Relaxed structures from a DFT study of one Xe atom in amorphous SiO2 of low density

They can include metastable forms, forms that only their symmetry keeps from distorting, and reference structures, such as a clean host or a free molecule. Many lattices were held, and may come from another functional. Learned potentials proposed many of the starting structures, and made any amorphous part.

A cell of the film with one added Xe (72 O, 36 Si and 1 Xe atoms), relaxed in r2SCAN+rVV10:
109
Lattice="12.6219 -0.3229 -0.1743 -0.3247 11.9577 0.0603 -0.176 0.0617 12.094" pbc="T T T"
O 9.445 7.747 -0.003
Si 10.417 6.434 0.176
O 2.942 3.042 0.415
Si 9.009 9.176 0.657
O 4.287 0.311 0.777
O 9.653 5.135 0.768
O 8.853 0.615 1.04
O 4.863 4.729 1.04
O 11.658 6.882 1.092
Si 8.231 4.52 1.172
O 0.021 10.137 1.209
Si 1.398 10.972 1.168
Si 6.002 9.142 1.35
O 7.61 9.047 1.469
Si 3.593 3.886 1.623
O 10.09 9.613 1.758
O 2.706 10.228 1.836
O 8.396 3.064 1.872
O 1.468 0.343 2.038
O 5.304 7.877 2.079
O 5.402 10.472 2.08
Si 3.978 11.239 2.112
O 2.514 4.922 2.188
O 7.624 5.643 2.17
Si 8.943 1.598 2.328
Si 11.581 9.745 2.284
Si 12.342 7.041 2.536
O 1.325 7.186 2.622
O 4.051 2.877 2.801
O 10.465 1.749 2.866
O 12.012 8.48 3.167
O 11.712 11.036 3.234
Si 2.266 6.055 3.3
O 4.071 -0.001 3.474
Si 0.768 0.275 3.51
O 11.696 5.978 3.548
O 8.11 0.961 3.569
O 6.14 4.143 3.6
Si 5.038 7.525 3.646
Si 7.116 5.402 3.67
O 3.669 6.678 3.797
O 0.302 1.721 4.006
Si 5.062 3.072 4.043
Si 11.461 2.022 4.111
O 6.296 6.674 4.219
O 11.748 3.581 4.295
O 5.789 1.69 4.413
O 1.416 5.381 4.516
O 4.969 8.876 4.504
O 8.394 5.005 4.578
O 1.442 11.536 4.64
Si 7.044 0.738 4.761
Si -0.197 5.319 4.76
O 6.248 11.156 4.94
Si 2.989 11.871 4.982
Xe 9.1 8.968 5.159
O 4.283 3.583 5.367
O 10.832 1.476 5.521
Si 5.219 10.062 5.559
O 3.289 1.252 5.825
O 3.769 10.743 5.837
Si 8.427 4.586 6.133
O 12.121 5.447 6.098
O 7.545 1.204 6.247
O 9.671 3.636 6.487
O 7.088 3.76 6.521
Si 3.926 2.542 6.563
Si 10.651 2.387 6.85
O 8.454 5.975 6.944
O 5.8 9.467 6.93
Si 6.872 2.32 7.244
O 12.074 3.058 7.263
O 5.271 2.115 7.391
O 2.877 3.259 7.544
Si 12.297 4.656 7.492
O 10.065 1.596 8.135
O 1.173 5.213 8.192
Si 7.78 6.441 8.328
O 7.508 8.038 8.352
Si 6.114 8.879 8.386
O 11.177 5.208 8.496
O 6.349 5.699 8.524
Si 2.54 4.465 8.568
O 3.729 5.551 8.606
O 7.611 2.283 8.687
O 4.94 7.871 8.896
Si 5.01 6.285 9.23
Si 9.096 2.111 9.347
O 6.237 10.099 9.43
O 8.783 5.975 9.489
Si 10.126 5.1 9.703
O 9.673 3.537 9.912
O 2.35 3.837 10.042
O 9.044 1.012 10.536
O 3.241 1.419 10.539
O 4.082 11.075 10.604
O 5.174 6.045 10.833
Si 5.595 10.558 10.833
O 4.846 3.456 10.898
O 10.86 5.88 10.912
Si 3.296 2.954 10.989
Si 3.439 0.081 11.398
O 6.511 11.756 11.451
Si 8.426 0.022 11.668
Si 5.476 4.717 11.717
O 8.747 10.473 11.682
O 1.642 11.4 11.744
O 5.505 9.295 11.858
O 7.054 4.479 11.987

A cell of the film with one added Xe (72 O, 36 Si and 1 Xe atoms), relaxed in r2SCAN+rVV10:
109
Lattice="12.6219 -0.3229 -0.1743 -0.3247 11.9577 0.0603 -0.176 0.0617 12.094" pbc="T T T"
O 9.45 7.761 -0.007
Si 10.42 6.446 0.161
O 2.928 3.063 0.408
O 9.651 5.147 0.747
Si 9.005 9.187 0.652
O 4.268 0.315 0.773
O 8.853 0.625 1.029
O 4.864 4.736 1.023
O 11.664 6.885 1.077
Si 8.233 4.525 1.154
O 0.016 10.111 1.234
Si 1.389 10.953 1.175
Si 5.994 9.15 1.335
O 7.601 9.05 1.454
Si 3.589 3.905 1.611
O 10.072 9.633 1.764
O 2.706 10.22 1.838
O 8.412 3.075 1.861
O 1.458 0.325 2.043
O 5.295 7.887 2.064
O 5.4 10.482 2.066
Si 3.972 11.241 2.107
O 2.52 4.954 2.172
O 7.62 5.646 2.15
Si 8.951 1.607 2.317
Si 11.562 9.734 2.3
Si 12.328 7.036 2.532
O 1.317 7.211 2.632
O 4.043 2.893 2.789
O 10.474 1.746 2.858
O 11.952 8.456 3.183
Si 2.266 6.075 3.295
O 11.712 11.018 3.256
O 4.069 0.002 3.468
Si 0.768 0.258 3.52
O 11.695 5.945 3.519
O 8.114 0.98 3.559
O 6.142 4.145 3.586
Si 5.04 7.536 3.633
Si 7.117 5.406 3.652
O 3.668 6.698 3.795
O 0.303 1.704 4.014
Si 5.06 3.078 4.029
Si 11.465 2.013 4.108
O 6.301 6.683 4.199
O 11.764 3.567 4.298
O 5.785 1.692 4.396
O 1.423 5.385 4.505
O 4.982 8.89 4.489
O 8.395 5.011 4.56
O 1.45 11.525 4.647
Si 7.048 0.751 4.749
Si -0.189 5.311 4.748
O 6.275 11.16 4.929
Si 2.997 11.875 4.98
O 4.285 3.59 5.354
O 10.824 1.476 5.517
Si 5.238 10.072 5.547
O 3.291 1.259 5.818
O 3.792 10.757 5.834
Si 8.432 4.604 6.118
O 12.125 5.453 6.082
O 7.543 1.224 6.234
O 9.673 3.649 6.476
O 7.093 3.782 6.513
Si 3.927 2.552 6.552
Si 10.65 2.397 6.841
O 8.464 6.002 6.917
O 5.819 9.47 6.914
Si 6.874 2.34 7.233
O 12.074 3.066 7.253
O 5.273 2.133 7.381
O 2.875 3.268 7.53
Si 12.3 4.665 7.478
O 10.064 1.607 8.127
O 1.177 5.225 8.178
Si 7.791 6.46 8.306
O 7.52 8.056 8.344
Si 6.122 8.89 8.376
O 11.182 5.219 8.482
O 6.359 5.717 8.496
Si 2.543 4.476 8.554
O 3.737 5.558 8.587
O 7.612 2.3 8.677
O 4.949 7.879 8.886
Si 5.02 6.291 9.21
Xe 11.253 9.32 9.191
Si 9.096 2.123 9.338
O 6.228 10.116 9.417
O 8.788 5.985 9.469
Si 10.13 5.111 9.688
O 9.677 3.548 9.902
O 2.351 3.849 10.027
O 9.041 1.023 10.525
O 3.204 1.422 10.544
O 4.072 11.091 10.597
O 5.183 6.036 10.81
Si 5.586 10.573 10.821
O 4.838 3.446 10.892
O 10.863 5.891 10.898
Si 3.283 2.959 10.983
Si 3.417 0.081 11.396
O 6.507 11.767 11.44
Si 8.422 0.033 11.657
Si 5.477 4.71 11.7
O 8.742 10.482 11.675
O 1.628 11.382 11.748
O 5.496 9.307 11.843
O 7.054 4.469 11.972

A cell of the film with one added Xe (72 O, 36 Si and 1 Xe atoms), relaxed in r2SCAN+rVV10:
109
Lattice="12.6219 -0.3229 -0.1743 -0.3247 11.9577 0.0603 -0.176 0.0617 12.094" pbc="T T T"
O 9.442 7.761 -0.018
Si 10.408 6.444 0.152
O 2.919 3.06 0.391
Si 8.99 9.185 0.642
O 9.641 5.143 0.736
O 4.255 0.31 0.763
O 8.832 0.618 1.019
O 4.855 4.735 1.005
Si 8.224 4.518 1.143
O 11.65 6.879 1.074
O -0.004 10.115 1.225
Si 1.37 10.955 1.167
Si 5.977 9.138 1.322
O 7.585 9.043 1.44
Si 3.578 3.906 1.593
O 10.053 9.631 1.759
O 2.686 10.219 1.826
O 8.405 3.07 1.851
O 1.44 0.324 2.039
O 7.608 5.64 2.137
O 5.279 7.875 2.053
O 5.381 10.47 2.052
Si 3.956 11.234 2.095
O 2.508 4.958 2.151
Si 8.938 1.6 2.306
Si 11.544 9.733 2.293
Si 12.311 7.033 2.53
O 1.3 7.209 2.638
O 10.462 1.732 2.846
O 4.029 2.895 2.773
O 11.935 8.455 3.175
Si 2.252 6.068 3.285
O 11.695 11.015 3.252
O 4.056 -0.006 3.456
Si 0.753 0.253 3.517
O 8.1 0.976 3.549
O 11.678 5.942 3.516
O 6.132 4.137 3.571
Si 7.105 5.399 3.638
Si 5.026 7.527 3.623
O 3.653 6.689 3.788
O 0.289 1.698 4.015
Si 5.046 3.073 4.013
Si 11.448 2.004 4.1
O 6.288 6.674 4.187
O 11.742 3.56 4.282
O 5.769 1.686 4.381
O 8.385 5.004 4.545
O 1.407 5.365 4.488
O 4.97 8.882 4.477
O 1.437 11.516 4.638
Si 7.032 0.747 4.737
Si -0.205 5.3 4.737
O 6.262 11.155 4.915
Si 2.984 11.866 4.969
O 4.271 3.585 5.338
O 10.804 1.471 5.508
Si 5.227 10.065 5.534
O 3.279 1.251 5.803
O 3.781 10.749 5.823
Si 8.421 4.6 6.103
O 12.116 5.441 6.071
O 7.526 1.22 6.222
Si 3.914 2.547 6.536
O 9.66 3.647 6.468
O 7.08 3.778 6.496
Si 10.634 2.392 6.832
O 8.452 6 6.899
O 5.812 9.465 6.899
Si 6.86 2.339 7.219
O 12.061 3.057 7.243
O 5.259 2.132 7.367
O 2.858 3.259 7.512
Si 12.29 4.655 7.469
O 10.047 1.605 8.119
O 1.167 5.217 8.165
Si 7.78 6.454 8.289
O 7.509 8.051 8.334
Si 6.109 8.882 8.361
Si 2.533 4.466 8.538
O 11.175 5.211 8.475
O 6.35 5.709 8.474
O 3.733 5.541 8.567
O 7.597 2.303 8.664
O 4.936 7.868 8.863
Si 5.011 6.281 9.191
Si 9.079 2.123 9.329
O 6.207 10.106 9.405
O 8.778 5.978 9.451
Si 10.12 5.107 9.679
O 9.665 3.545 9.896
O 2.341 3.838 10.011
O 9.016 1.021 10.516
O 3.204 1.416 10.53
O 4.05 11.074 10.593
O 5.189 6.029 10.79
Si 5.566 10.559 10.811
O 4.831 3.442 10.876
O 10.85 5.896 10.885
Si 3.276 2.953 10.967
Xe 1.917 7.607 11.226
Si 3.403 0.077 11.387
O 6.487 11.754 11.431
Si 8.402 0.027 11.646
Si 5.471 4.705 11.684
O 8.73 10.48 11.664
O 1.606 11.395 11.742
O 5.48 9.29 11.829
O 7.047 4.458 11.96

A cell of the film with one added Xe (72 O, 36 Si and 1 Xe atoms), relaxed in r2SCAN+rVV10:
109
Lattice="12.6219 -0.3229 -0.1743 -0.3247 11.9577 0.0603 -0.176 0.0617 12.094" pbc="T T T"
O 9.452 7.752 -0.01
Si 10.416 6.433 0.16
O 2.925 3.047 0.408
O 9.646 5.135 0.745
Si 9.003 9.175 0.654
O 4.265 0.299 0.775
O 8.845 0.61 1.032
O 4.861 4.72 1.024
O 11.661 6.868 1.079
Si 8.23 4.511 1.154
O 0.01 10.099 1.24
Si 1.382 10.942 1.182
Si 5.99 9.132 1.334
O 7.597 9.035 1.451
Si 3.586 3.889 1.612
O 10.066 9.617 1.772
O 2.699 10.208 1.843
O 8.411 3.061 1.861
O 1.448 0.314 2.05
O 7.616 5.631 2.15
O 5.292 7.868 2.065
O 5.395 10.463 2.066
Si 3.969 11.225 2.108
O 2.517 4.937 2.173
Si 8.948 1.593 2.319
Si 11.557 9.718 2.307
Si 12.324 7.018 2.533
O 1.313 7.193 2.634
O 4.04 2.876 2.789
O 10.473 1.728 2.856
O 11.949 8.437 3.186
Si 2.263 6.058 3.296
O 11.707 10.998 3.268
O 4.071 -0.014 3.469
Si 0.763 0.24 3.528
O 11.691 5.926 3.52
O 8.113 0.968 3.564
O 6.137 4.13 3.585
Si 5.036 7.52 3.634
Si 7.112 5.39 3.651
O 3.663 6.683 3.797
O 0.297 1.682 4.031
Si 5.056 3.062 4.029
Si 11.458 1.994 4.112
O 6.297 6.667 4.2
O 11.76 3.548 4.298
O 5.783 1.678 4.398
O 1.419 5.366 4.506
O 4.979 8.875 4.489
O 8.39 4.995 4.559
O 1.452 11.501 4.643
Si -0.193 5.292 4.748
Si 7.045 0.737 4.752
O 6.274 11.146 4.93
Si 2.996 11.858 4.98
O 4.281 3.576 5.353
O 10.806 1.462 5.517
Si 5.237 10.057 5.548
O 3.287 1.245 5.81
O 3.791 10.743 5.837
Si 8.425 4.589 6.117
O 12.122 5.434 6.082
O 7.537 1.209 6.238
Si 3.921 2.537 6.55
O 9.667 3.639 6.478
O 7.087 3.766 6.512
Si 10.639 2.383 6.842
O 8.452 5.988 6.914
O 5.817 9.453 6.914
Si 6.866 2.326 7.235
O 12.066 3.048 7.253
O 5.265 2.118 7.38
O 2.866 3.249 7.527
Si 12.294 4.646 7.478
O 10.05 1.596 8.128
O 1.17 5.205 8.179
Xe 0.352 11.807 8.213
Si 7.782 6.443 8.306
O 7.512 8.039 8.347
Si 6.114 8.873 8.376
O 11.176 5.2 8.482
O 6.352 5.698 8.498
Si 2.536 4.456 8.554
O 3.731 5.537 8.587
O 7.6 2.289 8.681
O 4.94 7.861 8.882
Si 5.012 6.273 9.21
Si 9.085 2.111 9.341
O 6.218 10.098 9.418
O 8.782 5.968 9.465
Si 10.124 5.096 9.689
O 9.669 3.534 9.907
O 2.345 3.827 10.027
O 9.029 1.01 10.528
O 3.206 1.405 10.545
O 4.063 11.07 10.601
O 5.176 6.022 10.811
Si 5.578 10.553 10.823
O 4.835 3.433 10.891
O 10.857 5.883 10.894
Si 3.28 2.943 10.983
Si 3.413 0.065 11.399
O 6.5 11.746 11.444
Si 8.415 0.018 11.66
Si 5.473 4.696 11.7
O 8.744 10.471 11.677
O 5.489 9.286 11.843
O 1.621 11.373 11.756
O 7.049 4.454 11.972

A cell of the film with one added Xe (72 O, 36 Si and 1 Xe atoms), relaxed in r2SCAN+rVV10:
109
Lattice="12.6219 -0.3229 -0.1743 -0.3247 11.9577 0.0603 -0.176 0.0617 12.094" pbc="T T T"
Xe 12.263 2.376 -0.064
O 9.469 7.777 -0.011
Si 10.434 6.459 0.161
O 2.99 3.054 0.404
Si 9.014 9.201 0.648
O 4.28 0.321 0.77
O 9.671 5.165 0.763
O 8.848 0.633 1.031
O 4.904 4.74 1.02
O 11.683 6.894 1.075
Si 8.25 4.54 1.153
O 0.02 10.13 1.226
Si 1.395 10.968 1.172
Si 6.002 9.153 1.333
O 7.61 9.059 1.448
Si 3.622 3.918 1.604
O 10.077 9.642 1.766
O 2.711 10.227 1.826
O 8.42 3.086 1.855
O 1.474 0.333 2.051
O 2.539 4.973 2.133
O 7.625 5.654 2.149
O 5.307 7.889 2.065
O 5.405 10.483 2.064
Si 3.978 11.245 2.102
Si 8.942 1.615 2.318
Si 11.569 9.746 2.295
Si 12.343 7.046 2.531
O 1.331 7.219 2.633
O 4.046 2.917 2.799
O 10.456 1.741 2.884
O 11.967 8.468 3.176
Si 2.279 6.073 3.277
O 11.714 11.03 3.251
O 4.07 0.006 3.463
Si 0.77 0.269 3.52
O 8.089 0.991 3.549
O 11.711 5.958 3.523
O 6.151 4.153 3.595
Si 5.047 7.538 3.633
Si 7.126 5.414 3.652
O 3.68 6.688 3.789
O 0.301 1.716 4.009
Si 5.061 3.095 4.04
Si 11.461 2.017 4.118
O 6.312 6.692 4.201
O 11.756 3.574 4.294
O 5.771 1.703 4.409
O 1.435 5.363 4.477
O 4.973 8.892 4.488
O 8.407 5.015 4.555
O 1.448 11.535 4.649
Si 7.035 0.758 4.747
Si -0.175 5.308 4.741
O 6.265 11.166 4.921
Si 2.995 11.886 4.975
O 4.284 3.611 5.362
O 10.836 1.478 5.532
Si 5.229 10.079 5.541
O 3.287 1.274 5.807
O 3.785 10.767 5.831
Si 8.437 4.605 6.112
O 12.161 5.447 6.079
O 7.538 1.225 6.231
O 9.679 3.655 6.474
O 7.097 3.783 6.504
Si 3.922 2.562 6.55
Si 10.653 2.404 6.851
O 8.466 6.005 6.908
O 5.808 9.485 6.91
Si 6.868 2.344 7.225
O 12.077 3.07 7.267
O 5.267 2.14 7.376
O 2.868 3.27 7.532
Si 12.31 4.668 7.484
O 10.057 1.619 8.135
O 1.18 5.226 8.203
Si 7.795 6.478 8.292
O 7.519 8.072 8.317
Si 6.12 8.901 8.367
O 11.184 5.232 8.475
O 6.37 5.726 8.492
Si 2.554 4.482 8.558
O 3.749 5.563 8.57
O 7.596 2.303 8.671
O 4.952 7.885 8.879
Si 5.027 6.297 9.202
Si 9.078 2.14 9.335
O 6.231 10.12 9.415
O 8.8 6.032 9.457
Si 10.126 5.134 9.677
O 9.636 3.582 9.876
O 2.391 3.86 10.037
O 9.021 1.045 10.527
O 3.24 1.426 10.532
O 4.072 11.081 10.601
O 5.187 6.043 10.803
Si 5.588 10.57 10.822
O 4.885 3.45 10.881
O 10.862 5.902 10.892
Si 3.331 2.961 10.975
Si 3.429 0.088 11.394
O 6.505 11.765 11.444
Si 8.419 0.044 11.657
Si 5.507 4.721 11.69
O 8.753 10.499 11.673
O 1.631 11.41 11.747
O 5.503 9.302 11.841
O 7.087 4.497 11.958

A cell of the film with one added Xe (72 O, 36 Si and 1 Xe atoms), relaxed in r2SCAN+rVV10:
109
Lattice="12.6219 -0.3229 -0.1743 -0.3247 11.9577 0.0603 -0.176 0.0617 12.094" pbc="T T T"
O 9.448 7.736 -0.011
Si 10.405 6.413 0.166
O 2.898 3.035 0.423
Si 8.99 9.16 0.647
O 9.626 5.116 0.739
O 4.245 0.275 0.781
O 8.83 0.589 1.033
O 4.841 4.707 1.028
O 11.643 6.843 1.096
Si 8.215 4.487 1.158
Si 1.376 10.899 1.192
Si 5.976 9.117 1.33
O 0.005 10.053 1.262
O 7.583 9.013 1.44
Si 3.56 3.886 1.62
O 10.05 9.612 1.764
O 8.403 3.041 1.87
O 2.697 10.175 1.855
O 1.44 0.276 2.052
O 5.275 7.854 2.061
O 5.391 10.45 2.068
Si 3.959 11.203 2.115
O 2.492 4.945 2.167
O 7.602 5.609 2.153
Si 8.935 1.57 2.322
Si 11.536 9.694 2.317
Si 12.296 7 2.555
O 1.287 7.196 2.672
O 4.007 2.881 2.807
O 10.459 1.702 2.864
O 11.895 8.412 3.206
Si 2.245 6.051 3.307
O 11.694 10.977 3.271
O 4.057 -0.036 3.476
Si 0.753 0.215 3.529
O 11.672 5.896 3.531
O 8.095 0.945 3.562
O 6.115 4.123 3.596
Si 5.023 7.508 3.632
Si 7.097 5.377 3.655
O 3.651 6.669 3.801
O 0.289 1.662 4.02
Si 5.035 3.053 4.04
Si 11.45 1.968 4.115
O 6.287 6.66 4.197
O 11.753 3.522 4.306
O 5.767 1.667 4.395
O 1.409 5.343 4.513
O 4.964 8.864 4.482
O 8.376 4.981 4.563
O 1.437 11.484 4.655
Si 7.027 0.723 4.752
Si -0.203 5.266 4.757
O 6.254 11.133 4.938
Si 2.983 11.835 4.988
O 4.267 3.557 5.372
O 10.809 1.435 5.525
Si 5.222 10.037 5.55
O 3.279 1.22 5.823
O 3.775 10.717 5.845
Si 8.419 4.572 6.12
O 12.113 5.412 6.089
O 7.528 1.197 6.235
O 9.661 3.616 6.474
O 7.079 3.752 6.517
Si 3.913 2.51 6.564
Si 10.636 2.363 6.845
O 8.459 5.968 6.921
O 5.806 9.423 6.91
Si 6.862 2.311 7.237
O 12.061 3.028 7.258
O 5.262 2.095 7.388
O 2.857 3.21 7.549
Si 12.295 4.625 7.485
O 10.048 1.578 8.133
O 1.175 5.185 8.173
Si 7.787 6.427 8.311
O 7.509 8.023 8.349
Si 6.106 8.848 8.375
O 11.184 5.183 8.495
O 6.361 5.676 8.501
Si 2.535 4.431 8.561
O 3.743 5.497 8.578
O 7.599 2.274 8.681
O 4.937 7.83 8.881
Si 5.014 6.242 9.209
Si 9.081 2.097 9.344
O 6.198 10.078 9.413
O 8.79 5.96 9.472
Si 10.127 5.081 9.697
O 9.666 3.52 9.909
O 2.331 3.82 10.04
O 9.022 0.997 10.532
O 3.159 1.386 10.564
O 4.05 11.066 10.597
O 5.181 5.988 10.808
Si 5.561 10.541 10.818
O 4.811 3.399 10.908
O 10.86 5.863 10.906
Si 3.252 2.924 10.999
Xe 1.921 7.514 11.233
Si 3.39 0.043 11.406
O 6.489 11.731 11.436
Si 8.403 0.002 11.658
Si 5.456 4.666 11.707
O 8.729 10.454 11.67
O 5.467 9.276 11.841
O 1.609 11.328 11.764
O 7.031 4.417 11.982

A cell of the film with one added Xe (72 O, 36 Si and 1 Xe atoms), relaxed in r2SCAN+rVV10:
109
Lattice="12.0063 -0.0987 -0.417 -0.0958 12.1549 0.129 -0.4126 0.1279 12.502" pbc="T T T"
O 10.195 1.207 -0.218
O 7.918 2.522 -0.081
Si 7.578 4.079 -0.041
O 1.882 4.348 0.018
Si 10.812 10.124 0.102
O 11.823 11.397 0.118
O 8.911 4.942 0.348
O 1.624 7.01 0.291
O 11.698 8.783 0.276
O 7.888 12.052 0.281
O 0.768 1.866 0.488
Si 0.593 3.477 0.499
Si 1.278 8.534 0.71
O 7.237 9.533 0.694
Si 7.126 7.923 0.771
O 6.459 4.313 1.109
O 9.69 10.323 1.252
Si 8.119 10.771 1.256
O 8.513 7.341 1.4
Si 9.115 5.863 1.678
O 5.87 7.532 1.72
O 0.2 3.991 1.962
O 10.667 5.974 2.08
O 1.807 8.692 2.23
Si 6.733 4.469 2.694
O 8.224 5.144 2.845
O 7.686 11.128 2.786
Si -0.02 5.236 2.952
O 1.25 6.228 3.026
Si 5.298 7.028 3.155
O 3.715 7.225 3.245
O 5.597 5.437 3.3
Si 2.146 7.55 3.334
O 6.734 3.002 3.366
O 8.558 1.085 4.012
O 11.745 4.459 3.971
Xe 0.486 0.878 4.166
Si 8.326 11.608 4.205
O 6.036 7.857 4.355
O 9.681 10.723 4.394
Si 7.529 2.242 4.548
O 8.662 8.233 4.497
O 11.307 8.592 4.681
O 1.803 8.083 4.821
Si 9.861 9.229 5.009
Si 7.357 7.571 5.242
O 8.326 3.374 5.36
Si 11.403 5.01 5.439
O 7.391 5.956 5.391
O 6.447 1.529 5.519
O 9.87 5.462 5.521
O 7.442 11.328 5.559
Si 0.553 7.971 5.843
Si 8.44 4.862 5.943
O 0.29 6.409 6.166
Si 6.511 0.11 6.294
O 4.987 11.515 6.304
O 11.626 3.807 6.465
O 9.767 9.326 6.627
O 7.398 8.196 6.757
O 3.276 9.571 7.119
O 2.559 12.123 7.197
O 0.885 8.649 7.277
Si 3.805 11.081 7.294
O 8.23 4.74 7.548
Si 8.815 8.421 7.559
O 6.922 0.435 7.845
O 1.359 2.204 7.825
O 9.519 6.985 7.841
O 10.798 1.675 7.879
Si -0.068 2.928 8.095
Si 2.229 8.849 8.141
Si 1.852 0.727 8.254
Si 8.765 5.795 8.648
O 2.853 7.444 8.668
Si 11.125 0.372 8.807
O 4.418 11.125 8.792
O 0.425 12.026 8.778
O 9.808 11.48 8.914
O 8.667 9.101 8.988
Si 6.956 0.346 9.476
O 2.902 0.891 9.494
O 0.002 3.777 9.459
O 7.621 6.514 9.511
O 1.97 9.745 9.494
O 9.755 5.004 9.614
O 5.067 6.548 9.786
Si 8.884 10.461 9.786
O 7.378 11.014 9.984
Si 4.038 12.081 10.044
Si 11.21 4.591 10.097
Si 3.603 7.116 10.072
O 5.525 0.701 10.185
O 11.44 0.858 10.314
O 8.024 1.294 10.271
Si 6.444 6.325 10.584
O 0.139 5.986 10.775
O 2.786 6.023 10.926
O 3.681 8.473 10.972
Si 2.684 9.752 10.978
O 6.545 4.786 11.094
O 9.609 10.186 11.192
O 3.529 11.113 11.234
O 11.012 3.817 11.503
Si 1.427 5.918 11.765
O 6.532 7.387 11.805
Si 11.287 0.867 11.916
Si 8.218 1.315 11.901
O 1.601 9.645 12.161

A cell of the film with one added Xe (72 O, 36 Si and 1 Xe atoms), relaxed in r2SCAN+rVV10:
109
Lattice="12.0063 -0.0987 -0.417 -0.0958 12.1549 0.129 -0.4126 0.1279 12.502" pbc="T T T"
O 10.187 1.209 -0.214
O 7.904 2.517 -0.081
Si 7.571 4.077 -0.04
O 1.882 4.343 0.012
Si 10.81 10.119 0.101
O 11.816 11.396 0.12
O 8.908 4.935 0.345
O 1.629 7.007 0.288
O 11.698 8.78 0.275
O 7.885 12.047 0.28
O 0.76 1.863 0.494
Si 0.593 3.474 0.5
Si 1.279 8.53 0.706
O 7.231 9.53 0.698
Si 7.124 7.92 0.771
O 6.456 4.318 1.113
O 9.685 10.314 1.249
Xe 4.343 1.15 1.341
Si 8.116 10.767 1.257
O 8.515 7.339 1.39
Si 9.116 5.861 1.673
O 5.871 7.526 1.723
O 0.211 3.987 1.966
O 10.669 5.968 2.072
O 1.811 8.69 2.225
Si 6.735 4.473 2.697
O 8.225 5.149 2.845
O 7.691 11.128 2.789
Si -0.02 5.233 2.953
O 1.247 6.229 3.029
Si 5.297 7.027 3.158
O 3.713 7.222 3.246
O 5.597 5.436 3.307
Si 2.145 7.55 3.332
O 6.741 3.008 3.371
O 8.562 1.089 4.014
O 11.739 4.455 3.971
Si 8.331 11.612 4.207
O 6.032 7.86 4.357
O 9.693 10.736 4.398
O 8.657 8.25 4.492
Si 7.534 2.246 4.552
O 11.303 8.587 4.678
O 1.801 8.088 4.817
Si 9.863 9.236 5.008
Si 7.357 7.579 5.24
O 8.329 3.378 5.364
Si 11.404 5.01 5.44
O 7.397 5.963 5.387
O 6.451 1.532 5.521
O 9.872 5.467 5.527
O 7.443 11.329 5.559
Si 0.552 7.97 5.838
Si 8.441 4.868 5.945
O 0.295 6.407 6.16
Si 6.511 0.111 6.294
O 4.985 11.52 6.301
O 11.627 3.809 6.469
O 9.77 9.326 6.626
O 7.399 8.199 6.757
O 3.273 9.577 7.113
O 2.554 12.129 7.196
O 0.883 8.649 7.271
Si 3.801 11.086 7.29
O 8.224 4.746 7.548
Si 8.816 8.422 7.559
O 6.922 0.433 7.846
O 1.356 2.206 7.829
O 9.518 6.986 7.845
O 10.797 1.676 7.881
Si -0.07 2.931 8.1
Si 2.229 8.849 8.134
Si 1.851 0.73 8.259
Si 8.762 5.797 8.651
O 2.855 7.444 8.656
Si 11.122 0.374 8.811
O 4.416 11.13 8.787
O 0.424 12.029 8.785
O 9.805 11.482 8.914
O 8.665 9.102 8.987
Si 6.955 0.344 9.476
O 2.901 0.893 9.498
O -0.001 3.778 9.465
O 7.619 6.515 9.516
O 1.967 9.742 9.487
O 9.748 5 9.616
O 5.064 6.545 9.781
Si 8.883 10.461 9.786
O 7.377 11.013 9.986
Si 4.037 12.08 10.044
Si 11.204 4.591 10.102
Si 3.598 7.111 10.063
O 5.524 0.698 10.187
O 11.432 0.861 10.318
O 8.022 1.293 10.272
Si 6.438 6.323 10.585
O 0.13 5.987 10.779
O 2.779 6.017 10.912
O 3.673 8.464 10.967
Si 2.68 9.745 10.971
O 6.537 4.785 11.095
O 9.609 10.182 11.189
O 3.529 11.102 11.226
O 11.009 3.817 11.509
Si 1.424 5.914 11.76
O 6.523 7.386 11.804
Si 11.279 0.867 11.92
Si 8.211 1.314 11.903
O 1.597 9.643 12.155
